Relaxed structures from a DFT study of the etch step F2(g) → F (on 1 In and 1 O) + F (on 2 In) (F2 breaking its F-F bond) on bare bixbyite In2O3(111)

They can include metastable forms, forms that only their symmetry keeps from distorting, and reference structures, such as a clean host or a free molecule. Many lattices were held, and may come from another functional. Learned potentials proposed many of the starting structures, and made any amorphous part.

A slab (2 F, 48 In and 72 O atoms), relaxed in r2SCAN+rVV10 with the first 40 atoms held:
122
Lattice="14.3236 0 0 -7.1618 12.4046 0 0 0 25" pbc="T T F"
O -0.072 6.263 6
O 1.769 9.211 6
O -1.705 9.331 6
O 3.417 6.011 6.369
O -3.668 6.436 6.37
O 0.243 12.359 6.369
O 10.505 0.03 6.508
O 8.788 2.981 6.468
O 1.933 3.287 6.508
O 5.347 3.3 6.468
O 7.343 6.12 6.468
O 9.039 9.083 6.508
In -0.003 8.268 6.784
In 6.966 1.944 6.857
In 9.152 5.06 6.857
In 5.36 5.396 6.857
In -1.804 5.543 6.966
In 3.259 8.071 6.965
In -1.463 11.191 6.966
In 10.611 2.016 7.104
In 3.6 2.203 7.105
In 1.517 5.307 7.093
In 7.267 8.181 7.105
In -3.327 8.433 7.094
In 1.802 11.065 7.093
In 0.326 2.225 7.333
In -5.4 11.005 7.333
In 5.066 11.575 7.333
O 1.904 0.682 7.372
O 12.775 1.308 7.37
O 6.798 10.41 7.373
O 5.116 0.781 7.595
O 11.085 4.04 7.595
O 5.277 7.579 7.595
O -0.346 4.232 7.854
O 3.665 9.989 7.854
O -3.326 10.585 7.854
O 1.596 7.308 8.069
O -1.633 7.364 8.07
O 0.03 10.133 8.069
O 8.802 5.179 8.949
O 7.223 2.19 8.968
O 5.443 5.044 8.959
O 10.523 1.84 9.244
O 7.486 8.209 9.235
O 3.478 2.368 9.25
O 1.93 4.85 9.375
O -3.921 8.304 9.368
O 1.99 11.646 9.376
O 0.266 1.962 9.504
O -5.597 11.145 9.48
O 5.28 11.684 9.501
In 5.387 1.259 9.807
In 10.533 4.012 9.751
In 5.595 7.116 9.757
In 6.856 10.218 9.846
In 2.041 0.829 9.863
In 12.533 1.334 9.954
In -0.003 4.122 9.976
In 7.149 4.148 9.956
In -3.586 10.343 9.984
In 3.569 10.301 9.966
In 1.743 6.894 10.119
In -2.045 7.456 10.116
In 0.311 10.462 10.141
In 8.737 1.162 10.208
In 3.791 4.257 10.212
In 8.965 6.99 10.194
O -0.316 6.272 10.49
O 1.881 8.961 10.48
O -1.587 9.54 10.474
O -1.938 3.404 10.63
O 5.191 9.012 10.587
O -3.244 12.378 10.612
O 10.855 5.897 10.718
O 3.802 6.428 10.737
O 6.909 0.086 10.835
O 5.526 3.109 11.011
O 8.854 3.31 10.982
O 7.091 6.08 10.997
O 1.594 0.879 11.916
O 7.106 10.554 11.906
O 12.454 1.014 12.083
O 0.361 4.032 12.115
O -3.843 10.105 12.123
O 3.478 10.58 12.07
O 9.23 0.955 12.313
O 9.193 7.518 12.347
O 3.238 4.185 12.376
O 0.355 10.193 12.479
In -0.335 6.054 12.626
O 1.547 6.924 12.619
O -1.911 7.596 12.607
In -1.761 9.691 12.625
In 2.079 9.052 12.656
In 10.717 6.117 12.846
In -1.463 2.989 12.857
In 3.708 6.206 12.874
In 5.356 9.54 12.861
In -3.808 12.225 12.911
In 1.802 2.696 13.017
In 8.618 9.501 13.017
In 0.133 12.38 13.039
In 8.804 2.974 13.067
In 5.169 3.15 13.117
In 7.33 6.34 13.101
In 3.702 12.326 13.177
In 7.102 12.384 13.231
O -1.956 4.978 13.426
O 6.97 2.094 13.545
O 8.964 5.024 13.507
O 5.543 5.242 13.502
O 3.819 8.186 13.475
O -1.811 11.598 13.468
O 3.648 1.81 13.646
O 6.926 8.312 13.632
O 0.047 1.995 13.989
O 10.837 2.859 14.022
O -5.475 11.352 13.997
O 5.37 11.364 14.005
F 1.833 11.731 14.302
F 10.83 1.584 14.778

A slab (2 F, 48 In and 72 O atoms), relaxed in r2SCAN+rVV10 with the first 40 atoms held:
122
Lattice="14.3236 0 0 -7.1618 12.4046 0 0 0 25" pbc="T T F"
O -0.072 6.263 6
O 1.769 9.211 6
O -1.705 9.331 6
O 3.417 6.011 6.369
O -3.668 6.436 6.37
O 0.243 12.359 6.369
O 10.505 0.03 6.508
O 8.788 2.981 6.468
O 1.933 3.287 6.508
O 5.347 3.3 6.468
O 7.343 6.12 6.468
O 9.039 9.083 6.508
In -0.003 8.268 6.784
In 6.966 1.944 6.857
In 9.152 5.06 6.857
In 5.36 5.396 6.857
In -1.804 5.543 6.966
In 3.259 8.071 6.965
In -1.463 11.191 6.966
In 10.611 2.016 7.104
In 3.6 2.203 7.105
In 1.517 5.307 7.093
In 7.267 8.181 7.105
In -3.327 8.433 7.094
In 1.802 11.065 7.093
In 0.326 2.225 7.333
In -5.4 11.005 7.333
In 5.066 11.575 7.333
O 1.904 0.682 7.372
O 12.775 1.308 7.37
O 6.798 10.41 7.373
O 5.116 0.781 7.595
O 11.085 4.04 7.595
O 5.277 7.579 7.595
O -0.346 4.232 7.854
O 3.665 9.989 7.854
O -3.326 10.585 7.854
O 1.596 7.308 8.069
O -1.633 7.364 8.07
O 0.03 10.133 8.069
O 7.215 2.199 8.973
O 5.452 5.047 8.971
O 8.806 5.148 8.968
O 10.516 1.814 9.242
O 3.476 2.387 9.246
O 7.489 8.204 9.242
O 1.932 4.862 9.378
O -3.915 8.297 9.376
O 1.978 11.644 9.378
O 0.307 1.987 9.475
O -5.597 11.141 9.476
O 5.283 11.678 9.476
In 5.35 1.295 9.776
In 10.528 3.99 9.762
In 5.602 7.123 9.767
In 2.044 0.827 9.851
In 12.581 1.356 9.852
In 6.855 10.218 9.853
In -0.002 4.133 9.984
In 7.156 4.135 10.001
In -3.582 10.337 9.984
In 3.581 10.336 9.985
In 1.738 6.909 10.124
In -2.049 7.439 10.124
In 0.304 10.449 10.119
In 8.718 1.143 10.21
In 3.791 4.279 10.222
In 8.971 6.981 10.211
O -0.312 6.281 10.498
O 1.874 8.994 10.498
O -1.566 9.529 10.5
O -1.938 3.402 10.595
O 5.178 9.027 10.6
O -3.247 12.375 10.596
O 6.835 0.06 10.739
O 10.849 5.884 10.733
O 3.797 6.458 10.731
O 5.516 3.114 11.04
O 8.869 3.214 11.015
O 7.108 6.075 11.007
O 1.618 0.897 11.901
O 12.724 0.957 11.905
O 7.128 10.541 11.906
O 0.34 4.03 12.112
O -3.842 10.09 12.112
O 3.489 10.694 12.112
O 9.042 0.698 12.39
O 3.215 4.238 12.386
O 9.205 7.492 12.378
In -0.326 6.039 12.643
O 1.543 6.964 12.606
O -1.908 7.581 12.611
In 2.093 9.099 12.641
In -1.776 9.659 12.644
O 0.358 10.25 12.614
In 7.075 0.029 12.87
In -1.512 2.959 12.882
In 10.726 6.075 12.872
In 3.699 6.268 12.872
In 5.359 9.606 12.886
In -3.838 12.239 12.88
In 11.068 0.19 13.025
In 1.794 2.721 13.02
In 8.622 9.482 13.022
In 9.012 2.892 13.119
In 7.353 6.33 13.121
In 5.123 3.244 13.157
In -7.16 12.401 13.205
O 7.011 2.137 13.473
O -1.937 4.977 13.471
O 8.979 4.974 13.509
O 5.525 5.318 13.466
O 3.812 8.251 13.48
O -1.878 11.585 13.476
O 3.657 1.824 13.592
O 10.922 2.248 13.636
O 6.918 8.318 13.623
O 0.065 2.003 13.992
O -5.454 11.34 13.989
O 5.391 11.455 13.992
F 6.206 2.841 15.182
F 5.427 3.514 16.41

A slab (2 F, 48 In and 72 O atoms), relaxed in r2SCAN+rVV10 with the first 40 atoms held:
122
Lattice="14.3236 0 0 -7.1618 12.4046 0 0 0 25" pbc="T T F"
O -0.072 6.263 6
O 1.769 9.211 6
O -1.705 9.331 6
O 3.417 6.011 6.369
O -3.668 6.436 6.37
O 0.243 12.359 6.369
O 10.505 0.03 6.508
O 8.788 2.981 6.468
O 1.933 3.287 6.508
O 5.347 3.3 6.468
O 7.343 6.12 6.468
O 9.039 9.083 6.508
In -0.003 8.268 6.784
In 6.966 1.944 6.857
In 9.152 5.06 6.857
In 5.36 5.396 6.857
In -1.804 5.543 6.966
In 3.259 8.071 6.965
In -1.463 11.191 6.966
In 10.611 2.016 7.104
In 3.6 2.203 7.105
In 1.517 5.307 7.093
In 7.267 8.181 7.105
In -3.327 8.433 7.094
In 1.802 11.065 7.093
In 0.326 2.225 7.333
In -5.4 11.005 7.333
In 5.066 11.575 7.333
O 1.904 0.682 7.372
O 12.775 1.308 7.37
O 6.798 10.41 7.373
O 5.116 0.781 7.595
O 11.085 4.04 7.595
O 5.277 7.579 7.595
O -0.346 4.232 7.854
O 3.665 9.989 7.854
O -3.326 10.585 7.854
O 1.596 7.308 8.069
O -1.633 7.364 8.07
O 0.03 10.133 8.069
O 8.799 5.191 8.947
O 7.21 2.212 8.958
O 5.46 5.054 8.959
O 10.531 1.83 9.234
O 7.49 8.206 9.232
O 3.47 2.374 9.251
O 1.979 11.641 9.333
O 1.922 4.854 9.4
O -3.921 8.303 9.371
O 0.288 1.982 9.491
O -5.603 11.151 9.482
O 5.287 11.686 9.488
In 10.51 4.011 9.743
In 5.367 1.26 9.799
In 5.6 7.131 9.759
In 6.845 10.206 9.814
In 2.03 0.831 9.858
In 12.559 1.342 9.899
In -0.007 4.123 9.99
In 7.163 4.152 9.984
In -3.586 10.34 9.989
In 3.566 10.345 9.988
In 8.705 1.156 10.149
In 1.741 6.913 10.129
In -2.043 7.446 10.124
In 0.303 10.466 10.133
In 3.812 4.281 10.182
In 8.969 6.989 10.202
O -0.313 6.247 10.519
O 1.887 8.984 10.494
O -1.588 9.529 10.477
O -1.956 3.414 10.598
O 5.176 9.03 10.584
O -3.289 12.391 10.632
O 10.859 5.894 10.729
O 3.806 6.454 10.721
O 6.84 0.053 10.77
O 5.521 3.114 11.001
O 8.871 3.307 10.981
O 7.093 6.09 11.007
O 1.561 0.936 11.943
O 7.135 10.498 11.872
O 12.731 1.005 11.999
O -3.835 10.1 12.13
O 3.508 10.673 12.108
O 9.138 0.819 12.163
O 0.288 3.934 12.181
O 3.269 4.246 12.334
O 9.201 7.507 12.359
O 0.357 10.205 12.5
O 1.554 6.932 12.611
O -1.902 7.593 12.61
In -1.75 9.689 12.628
In -0.325 6.046 12.659
In 2.103 9.11 12.658
In -1.702 3.006 12.801
In 1.899 2.77 12.913
In 10.718 6.103 12.864
In 3.735 6.253 12.858
In 5.341 9.589 12.867
In -3.786 12.233 12.907
In 8.631 9.474 13.02
In 0.145 12.395 13.009
In 8.966 2.883 13.08
In 5.25 3.171 13.111
In 7.359 6.324 13.116
In 7.119 12.301 13.099
In 10.885 0.125 13.223
O 7.031 2.117 13.515
O -1.945 4.995 13.48
O 8.99 4.99 13.506
O 5.547 5.265 13.506
O 3.817 8.222 13.481
O -1.805 11.61 13.456
O 3.674 1.848 13.605
O 6.917 8.315 13.62
O 10.873 2.257 13.712
O -5.471 11.365 13.96
O 5.391 11.439 13.985
O 0.094 2.015 14.089
F 1.856 11.894 14.343
F 0.094 2.042 15.532
